Relaxed structures from a DFT study of Rh(CH2CHCHCH2) adsorbed on Rh(211)

They can include metastable forms and reference structures, such as a clean host or a free molecule. Learned potentials proposed many of the starting structures, and made any amorphous part.

A slab (C4H6Rh73), relaxed in rev-vdW-DF2 with the first 36 atoms held:
83
Lattice="10.4379 0 0 -2.0876 10.227 0 0 0 25" pbc="T T F"
Rh 9.394 0.852 6
Rh 7.307 2.557 6
Rh 5.219 4.261 6
Rh 3.131 5.966 6
Rh 1.044 7.67 6
Rh -1.044 9.375 6
Rh 3.479 0 6.778
Rh 1.392 1.704 6.778
Rh -0.696 3.409 6.778
Rh 7.654 5.114 6.778
Rh 5.567 6.818 6.778
Rh 3.479 8.523 6.778
Rh 5.915 0.852 7.556
Rh 3.827 2.557 7.556
Rh 1.74 4.261 7.556
Rh -0.348 5.966 7.556
Rh 8.002 7.67 7.556
Rh 5.915 9.375 7.556
Rh 0 0 8.334
Rh 8.35 1.704 8.334
Rh 6.263 3.409 8.334
Rh 4.175 5.114 8.334
Rh 2.088 6.818 8.334
Rh 0 8.523 8.334
Rh 2.436 0.852 9.112
Rh 0.348 2.557 9.112
Rh 8.698 4.261 9.112
Rh 6.611 5.966 9.112
Rh 4.523 7.67 9.112
Rh 2.436 9.375 9.112
Rh 6.959 0 9.89
Rh 4.871 1.704 9.89
Rh 2.783 3.409 9.89
Rh 0.696 5.114 9.89
Rh -1.392 6.818 9.89
Rh 6.959 8.523 9.89
Rh 1.041 7.648 10.631
Rh 9.383 0.835 10.664
Rh 7.291 2.546 10.658
Rh 5.212 4.253 10.651
Rh 3.124 5.951 10.657
Rh -1.051 9.355 10.652
Rh 1.374 1.68 11.402
Rh 9.719 3.387 11.404
Rh 7.635 5.098 11.405
Rh 5.552 6.796 11.4
Rh 3.461 8.502 11.408
Rh 1.372 10.204 11.409
Rh 5.915 0.859 12.185
Rh 3.826 2.555 12.176
Rh 1.739 4.261 12.177
Rh -0.358 5.971 12.181
Rh 7.993 7.675 12.187
Rh 5.917 9.371 12.191
Rh 10.424 0.021 13.016
Rh 8.338 1.693 13.03
Rh 6.26 3.414 13.047
Rh 4.175 5.117 13.046
Rh 2.073 6.817 13.027
Rh 0.024 8.516 13.028
Rh 2.422 0.846 13.75
Rh 0.334 2.573 13.705
Rh 8.686 4.249 13.699
Rh 6.604 5.963 13.707
Rh 4.508 7.651 13.69
Rh 2.432 9.369 13.717
Rh 4.823 1.674 14.414
Rh 2.741 3.374 14.412
Rh 0.656 5.076 14.418
Rh 9.04 6.785 14.436
Rh 6.887 8.483 14.525
Rh 4.831 10.16 14.464
Rh -1.135 9.333 15.169
C 7.802 0.03 16.371
H 8.237 1.034 16.463
H 0.011 1.187 16.598
C 6.627 9.134 16.571
C 0.46 0.236 16.899
H 4.752 10.158 16.904
H 6.158 8.217 16.953
C 8.032 9.278 16.956
H 1.346 0.325 17.534
H 8.434 8.432 17.525

A slab (C4H6Rh73), relaxed in rev-vdW-DF2 with the first 36 atoms held:
83
Lattice="10.4379 0 0 -2.0876 10.227 0 0 0 25" pbc="T T F"
Rh 9.394 0.852 6
Rh 7.307 2.557 6
Rh 5.219 4.261 6
Rh 3.131 5.966 6
Rh 1.044 7.67 6
Rh -1.044 9.375 6
Rh 3.479 0 6.778
Rh 1.392 1.704 6.778
Rh -0.696 3.409 6.778
Rh 7.654 5.114 6.778
Rh 5.567 6.818 6.778
Rh 3.479 8.523 6.778
Rh 5.915 0.852 7.556
Rh 3.827 2.557 7.556
Rh 1.74 4.261 7.556
Rh -0.348 5.966 7.556
Rh 8.002 7.67 7.556
Rh 5.915 9.375 7.556
Rh 0 0 8.334
Rh 8.35 1.704 8.334
Rh 6.263 3.409 8.334
Rh 4.175 5.114 8.334
Rh 2.088 6.818 8.334
Rh 0 8.523 8.334
Rh 2.436 0.852 9.112
Rh 0.348 2.557 9.112
Rh 8.698 4.261 9.112
Rh 6.611 5.966 9.112
Rh 4.523 7.67 9.112
Rh 2.436 9.375 9.112
Rh 6.959 0 9.89
Rh 4.871 1.704 9.89
Rh 2.783 3.409 9.89
Rh 0.696 5.114 9.89
Rh -1.392 6.818 9.89
Rh 6.959 8.523 9.89
Rh 7.305 2.532 10.626
Rh 9.387 0.836 10.655
Rh 5.208 4.242 10.65
Rh 3.121 5.952 10.664
Rh 1.029 7.659 10.657
Rh -1.049 9.365 10.652
Rh 1.375 1.684 11.401
Rh 9.724 3.384 11.408
Rh 7.636 5.089 11.399
Rh 5.553 6.795 11.403
Rh 3.46 8.508 11.405
Rh 1.371 10.213 11.404
Rh 5.905 0.858 12.177
Rh 3.797 2.572 12.214
Rh 1.737 4.264 12.189
Rh -0.339 5.95 12.202
Rh 8 7.658 12.182
Rh 5.921 9.375 12.178
Rh 8.345 1.699 13.026
Rh 6.278 3.4 12.988
Rh 4.163 5.138 13.012
Rh 2.091 6.821 13.022
Rh 0.003 8.526 13.045
Rh -2.085 10.221 13.044
Rh 2.433 0.835 13.708
Rh 0.33 2.53 13.686
Rh 8.673 4.242 13.707
Rh 4.512 7.688 13.704
Rh 2.431 9.384 13.705
Rh 6.6 5.954 13.756
Rh 4.882 1.696 14.438
Rh 9.007 6.774 14.411
Rh 6.919 8.483 14.416
Rh 4.842 10.194 14.417
Rh 0.632 5.109 14.454
Rh 2.728 3.348 14.555
Rh 5.264 4.198 15.194
C 1.519 4.037 16.283
H 1.127 5.099 16.385
H 3.49 5.939 16.361
H 0.81 3.281 16.628
C 2.894 3.867 16.66
C 3.857 4.955 16.675
H 3.165 2.959 17.211
C 5.156 4.837 17.219
H 5.746 5.737 17.402
H 5.425 3.959 17.817

A slab (C4H6Rh73), relaxed in rev-vdW-DF2 with the first 36 atoms held:
83
Lattice="10.4379 0 0 -2.0876 10.227 0 0 0 25" pbc="T T F"
Rh 9.394 0.852 6
Rh 7.307 2.557 6
Rh 5.219 4.261 6
Rh 3.131 5.966 6
Rh 1.044 7.67 6
Rh -1.044 9.375 6
Rh 3.479 0 6.778
Rh 1.392 1.704 6.778
Rh -0.696 3.409 6.778
Rh 7.654 5.114 6.778
Rh 5.567 6.818 6.778
Rh 3.479 8.523 6.778
Rh 5.915 0.852 7.556
Rh 3.827 2.557 7.556
Rh 1.74 4.261 7.556
Rh -0.348 5.966 7.556
Rh 8.002 7.67 7.556
Rh 5.915 9.375 7.556
Rh 0 0 8.334
Rh 8.35 1.704 8.334
Rh 6.263 3.409 8.334
Rh 4.175 5.114 8.334
Rh 2.088 6.818 8.334
Rh 0 8.523 8.334
Rh 2.436 0.852 9.112
Rh 0.348 2.557 9.112
Rh 8.698 4.261 9.112
Rh 6.611 5.966 9.112
Rh 4.523 7.67 9.112
Rh 2.436 9.375 9.112
Rh 6.959 0 9.89
Rh 4.871 1.704 9.89
Rh 2.783 3.409 9.89
Rh 0.696 5.114 9.89
Rh -1.392 6.818 9.89
Rh 6.959 8.523 9.89
Rh -1.047 9.353 10.631
Rh 9.386 0.832 10.652
Rh 7.296 2.54 10.664
Rh 5.203 4.25 10.658
Rh 3.124 5.958 10.651
Rh 1.037 7.655 10.657
Rh 1.373 1.682 11.409
Rh 9.725 3.385 11.401
Rh 7.632 5.092 11.404
Rh 5.548 6.803 11.405
Rh 3.464 8.501 11.4
Rh 1.373 10.207 11.408
Rh 5.917 0.849 12.191
Rh 3.828 2.564 12.185
Rh 1.739 4.26 12.176
Rh -0.348 5.966 12.177
Rh 7.993 7.675 12.181
Rh 5.906 9.38 12.188
Rh 8.337 1.726 13.016
Rh 6.251 3.398 13.03
Rh 4.173 5.119 13.047
Rh 2.088 6.821 13.046
Rh -0.014 8.521 13.027
Rh -2.063 10.221 13.028
Rh 2.433 0.847 13.718
Rh 0.335 2.551 13.75
Rh 8.685 4.278 13.704
Rh 6.599 5.953 13.699
Rh 4.517 7.668 13.706
Rh 2.421 9.355 13.69
Rh 2.737 3.378 14.414
Rh 0.654 5.078 14.412
Rh 9.007 6.781 14.418
Rh 6.953 8.489 14.436
Rh 4.833 1.638 14.465
Rh 4.801 10.188 14.525
Rh 9.306 0.811 15.169
C 5.719 1.729 16.372
H 6.149 2.734 16.468
C 6.634 0.61 16.573
H 8.362 2.897 16.591
H 4.755 1.626 16.902
C 8.813 1.948 16.895
C 8.04 0.76 16.957
H 4.082 9.917 16.955
H 9.7 2.042 17.529
H 6.359 10.145 17.529

A slab (C4H6Rh73), relaxed in rev-vdW-DF2 with the first 36 atoms held:
83
Lattice="10.4379 0 0 -2.0876 10.227 0 0 0 25" pbc="T T F"
Rh 9.394 0.852 6
Rh 7.307 2.557 6
Rh 5.219 4.261 6
Rh 3.131 5.966 6
Rh 1.044 7.67 6
Rh -1.044 9.375 6
Rh 3.479 0 6.778
Rh 1.392 1.704 6.778
Rh -0.696 3.409 6.778
Rh 7.654 5.114 6.778
Rh 5.567 6.818 6.778
Rh 3.479 8.523 6.778
Rh 5.915 0.852 7.556
Rh 3.827 2.557 7.556
Rh 1.74 4.261 7.556
Rh -0.348 5.966 7.556
Rh 8.002 7.67 7.556
Rh 5.915 9.375 7.556
Rh 0 0 8.334
Rh 8.35 1.704 8.334
Rh 6.263 3.409 8.334
Rh 4.175 5.114 8.334
Rh 2.088 6.818 8.334
Rh 0 8.523 8.334
Rh 2.436 0.852 9.112
Rh 0.348 2.557 9.112
Rh 8.698 4.261 9.112
Rh 6.611 5.966 9.112
Rh 4.523 7.67 9.112
Rh 2.436 9.375 9.112
Rh 6.959 0 9.89
Rh 4.871 1.704 9.89
Rh 2.783 3.409 9.89
Rh 0.696 5.114 9.89
Rh -1.392 6.818 9.89
Rh 6.959 8.523 9.89
Rh 1.025 7.658 10.638
Rh 9.387 0.845 10.654
Rh 7.299 2.541 10.655
Rh 5.213 4.243 10.651
Rh 3.118 5.947 10.65
Rh -1.058 9.366 10.654
Rh 1.376 1.689 11.4
Rh 9.73 3.386 11.405
Rh 7.641 5.09 11.407
Rh 5.554 6.801 11.394
Rh 3.463 8.501 11.398
Rh 1.37 10.208 11.406
Rh 5.914 0.853 12.179
Rh 3.817 2.563 12.196
Rh 1.743 4.251 12.212
Rh -0.341 5.954 12.19
Rh 7.999 7.669 12.179
Rh 5.911 9.366 12.18
Rh 10.435 0.002 13.046
Rh 8.35 1.707 13.045
Rh 6.254 3.409 13.031
Rh 4.192 5.106 12.984
Rh 2.061 6.86 12.974
Rh -0.009 8.517 13.024
Rh 2.43 0.836 13.686
Rh 0.337 2.549 13.694
Rh 8.706 4.262 13.701
Rh 6.602 5.952 13.713
Rh 4.502 7.64 13.747
Rh 2.431 9.365 13.704
Rh 4.863 1.637 14.41
Rh 8.993 6.79 14.414
Rh 6.918 8.472 14.416
Rh 4.834 10.175 14.412
Rh 0.67 5.147 14.472
Rh 2.797 3.32 14.586
Rh 3.126 5.902 15.178
C 2.088 2.571 16.479
H 2.348 1.52 16.619
H 1.024 2.791 16.603
H 0.633 4.945 16.573
C 1.54 5.59 16.683
C 3.063 3.557 16.782
C 2.78 4.965 17.037
H 4.07 3.225 17.056
H 1.3 6.569 17.104
H 3.472 5.496 17.702

A slab (C4H6Rh73), relaxed in rev-vdW-DF2 with the first 36 atoms held:
83
Lattice="10.4379 0 0 -2.0876 10.227 0 0 0 25" pbc="T T F"
Rh 9.394 0.852 6
Rh 7.307 2.557 6
Rh 5.219 4.261 6
Rh 3.131 5.966 6
Rh 1.044 7.67 6
Rh -1.044 9.375 6
Rh 3.479 0 6.778
Rh 1.392 1.704 6.778
Rh -0.696 3.409 6.778
Rh 7.654 5.114 6.778
Rh 5.567 6.818 6.778
Rh 3.479 8.523 6.778
Rh 5.915 0.852 7.556
Rh 3.827 2.557 7.556
Rh 1.74 4.261 7.556
Rh -0.348 5.966 7.556
Rh 8.002 7.67 7.556
Rh 5.915 9.375 7.556
Rh 0 0 8.334
Rh 8.35 1.704 8.334
Rh 6.263 3.409 8.334
Rh 4.175 5.114 8.334
Rh 2.088 6.818 8.334
Rh 0 8.523 8.334
Rh 2.436 0.852 9.112
Rh 0.348 2.557 9.112
Rh 8.698 4.261 9.112
Rh 6.611 5.966 9.112
Rh 4.523 7.67 9.112
Rh 2.436 9.375 9.112
Rh 6.959 0 9.89
Rh 4.871 1.704 9.89
Rh 2.783 3.409 9.89
Rh 0.696 5.114 9.89
Rh -1.392 6.818 9.89
Rh 6.959 8.523 9.89
Rh 9.383 0.836 10.648
Rh -1.044 9.351 10.629
Rh 7.293 2.542 10.658
Rh 5.203 4.252 10.659
Rh 3.122 5.956 10.655
Rh 1.038 7.655 10.657
Rh 1.372 1.677 11.404
Rh 9.723 3.384 11.405
Rh 7.629 5.094 11.408
Rh 5.545 6.804 11.406
Rh 3.464 8.502 11.402
Rh 1.375 10.208 11.409
Rh 5.923 0.849 12.191
Rh 3.825 2.567 12.188
Rh 1.729 4.248 12.185
Rh -0.347 5.968 12.177
Rh 7.997 7.672 12.177
Rh 5.901 9.38 12.189
Rh 8.332 1.736 13.013
Rh 6.248 3.397 13.032
Rh 4.172 5.12 13.044
Rh 2.089 6.822 13.05
Rh -0.007 8.518 13.026
Rh -2.07 10.217 12.992
Rh 2.422 0.845 13.715
Rh 8.682 4.277 13.704
Rh 6.6 5.974 13.707
Rh 4.52 7.674 13.709
Rh 2.434 9.358 13.696
Rh 0.329 2.54 13.753
Rh 2.731 3.38 14.417
Rh 0.65 5.079 14.415
Rh 9.013 6.781 14.419
Rh 6.96 8.509 14.433
Rh 6.911 0.003 14.541
Rh 4.808 1.627 14.457
Rh 9.401 0.728 15.202
C 5.489 1.758 16.425
C 6.681 0.923 16.512
H 8.013 2.637 16.502
H 5.65 2.834 16.586
C 7.989 1.553 16.668
H 4.606 1.368 16.953
H 4.471 10.174 17.01
C 9.105 0.936 17.285
H 9.904 1.558 17.7
H 6.906 10.172 17.736
